Relaxed structures: Fm-3m TiN(100) on Pm-3m CsHgF3(100)

5 cells of TiN(100) on 2 of CsHgF3(100), with [031] along [011]; the film is strained by −3.4% and −3.4% in the plane and +1.3% along its normal. The learned potential PET-MAD placed the film on the substrate, for up to three pairs of terminations. DFT then relaxed up to 6 Å on each side of the interface, with the rest of the substrate held and the rest of the film rigid, and the same atoms of each slab alone.

The interface (10 Cs, 30 F, 10 Hg, 30 N and 30 Ti atoms), relaxed in r2SCAN+rVV10:
110
Lattice="4.5725 4.5725 0 -4.5725 4.5725 0 0 0 50.4" pbc="T T F"
F 2.279 2.288 7.534
F 2.279 6.86 7.534
Cs -0.005 4.571 7.745
Cs 4.567 4.571 7.745
Hg -2.289 2.289 9.778
F -0.003 2.275 9.828
Hg 2.284 2.289 9.778
F -2.294 4.574 9.83
F 2.279 4.574 9.83
F -0.003 6.847 9.828
Cs -0.004 4.569 12.118
Cs 4.569 4.569 12.118
F -2.288 6.856 12.068
F 2.284 6.856 12.068
Hg -2.286 2.286 14.356
F 0 2.286 14.356
Hg 2.286 2.286 14.356
F -2.286 4.572 14.356
F 2.286 4.572 14.356
F 0 6.859 14.356
Cs 0 0 16.642
F -2.286 2.286 16.642
F 2.286 2.286 16.642
Cs 0 4.572 16.642
Hg -2.286 2.286 18.928
F 0 2.286 18.928
Hg 2.286 2.286 18.928
F -2.286 4.572 18.928
F 2.286 4.572 18.928
F 0 6.859 18.928
Cs 0 0 21.214
F -2.286 2.286 21.214
F 2.286 2.286 21.214
Cs 0 4.572 21.214
Hg -2.286 2.286 23.501
F 0 2.286 23.501
Hg 2.286 2.286 23.501
F -2.286 4.572 23.501
F 2.286 4.572 23.501
F 0 6.859 23.501
Cs 0.001 0.007 25.638
Cs -0.002 4.564 25.634
F -2.167 2.333 25.661
F 2.282 2.287 25.808
Hg 2.118 6.784 28.161
Hg 2.208 2.254 29.153
F -0.519 3.185 30.091
F -3.333 4.12 30.101
F 3.151 4.943 30.101
F 0.301 5.843 30.114
Ti -0.553 3.155 31.863
Ti -3.299 4.07 31.873
Ti 3.107 4.982 31.873
Ti 0.36 5.894 31.885
N 2.191 6.812 32.138
N 0.358 1.327 32.151
Ti 2.19 2.24 32.168
N 1.277 4.069 32.15
N -1.47 4.978 32.153
N -0.55 7.726 32.152
N 2.191 2.239 34.202
N -0.55 3.151 34.213
N -3.293 4.071 34.213
N 3.102 4.98 34.212
N 0.359 5.901 34.212
Ti 0.346 1.32 34.259
Ti 1.271 4.083 34.259
Ti -1.462 4.967 34.259
Ti 2.192 6.812 34.26
Ti -0.537 7.732 34.259
Ti 2.191 2.239 36.321
N 0.36 1.324 36.411
Ti -0.557 3.154 36.366
Ti -3.296 4.064 36.365
N 1.276 4.07 36.411
N -1.467 4.981 36.411
Ti 3.105 4.987 36.364
Ti 0.366 5.897 36.364
N 2.191 6.812 36.408
N -0.551 7.727 36.411
N 2.192 2.239 38.521
N -0.551 3.153 38.521
N -3.295 4.068 38.521
N 3.107 4.982 38.521
N 0.363 5.897 38.521
Ti 0.363 1.326 38.552
Ti 1.277 4.069 38.552
Ti -1.466 4.984 38.552
Ti 2.192 6.813 38.552
Ti -0.552 7.727 38.552
N 0.362 1.323 40.674
Ti 2.189 2.239 40.652
Ti -0.555 3.153 40.652
Ti -3.298 4.067 40.652
N 1.276 4.067 40.674
N -1.468 4.981 40.674
Ti 3.103 4.982 40.652
Ti 0.36 5.896 40.652
N 2.191 6.81 40.674
N -0.553 7.725 40.674
Ti 0.361 1.324 42.688
Ti 1.276 4.068 42.688
Ti -1.468 4.982 42.688
Ti 2.19 6.811 42.688
Ti -0.553 7.726 42.688
N 2.19 2.24 42.909
N -0.553 3.154 42.909
N -3.297 4.069 42.909
N 3.105 4.983 42.909
N 0.361 5.898 42.909

The strained slab of Fm-3m TiN(100) alone (30 N and 30 Ti atoms), relaxed in r2SCAN+rVV10:
60
Lattice="4.5725 4.5725 0 -4.5725 4.5725 0 0 0 24" pbc="T T F"
N 0.37 1.328 6.573
N 1.284 4.072 6.573
N -1.459 4.986 6.573
N 2.199 6.815 6.573
N -0.545 7.73 6.573
Ti 2.199 2.243 6.779
Ti -0.545 3.157 6.779
Ti -3.288 4.072 6.779
Ti 3.113 4.986 6.779
Ti 0.37 5.901 6.779
Ti 0.37 1.328 8.825
N 2.199 2.243 8.767
N -0.545 3.158 8.767
N -3.288 4.072 8.767
Ti 1.284 4.072 8.825
Ti -1.459 4.986 8.825
N 3.113 4.987 8.767
N 0.37 5.901 8.767
Ti 2.199 6.816 8.825
Ti -0.545 7.73 8.824
Ti 2.199 2.243 10.871
Ti -0.545 3.157 10.871
Ti -3.288 4.072 10.871
Ti 3.113 4.986 10.871
Ti 0.37 5.901 10.871
N 0.37 1.328 10.958
N 1.284 4.072 10.958
N -1.459 4.986 10.958
N 2.199 6.815 10.958
N -0.545 7.73 10.958
Ti 0.37 1.329 13.087
N 2.199 2.242 13.057
N -0.544 3.156 13.057
N -3.288 4.071 13.057
Ti 1.284 4.073 13.087
Ti -1.459 4.987 13.087
N 3.114 4.985 13.057
N 0.37 5.9 13.057
Ti 2.199 6.816 13.087
Ti -0.545 7.731 13.087
N 0.369 1.327 15.21
Ti 2.196 2.242 15.188
Ti -0.548 3.156 15.188
Ti -3.291 4.071 15.188
N 1.283 4.07 15.21
N -1.46 4.985 15.21
Ti 3.111 4.985 15.188
Ti 0.367 5.9 15.188
N 2.198 6.814 15.21
N -0.546 7.728 15.21
Ti 0.368 1.327 17.224
Ti 1.283 4.071 17.224
Ti -1.461 4.986 17.224
Ti 2.197 6.814 17.224
Ti -0.546 7.729 17.224
N 2.198 2.243 17.445
N -0.546 3.157 17.445
N -3.289 4.072 17.445
N 3.112 4.987 17.445
N 0.369 5.901 17.445
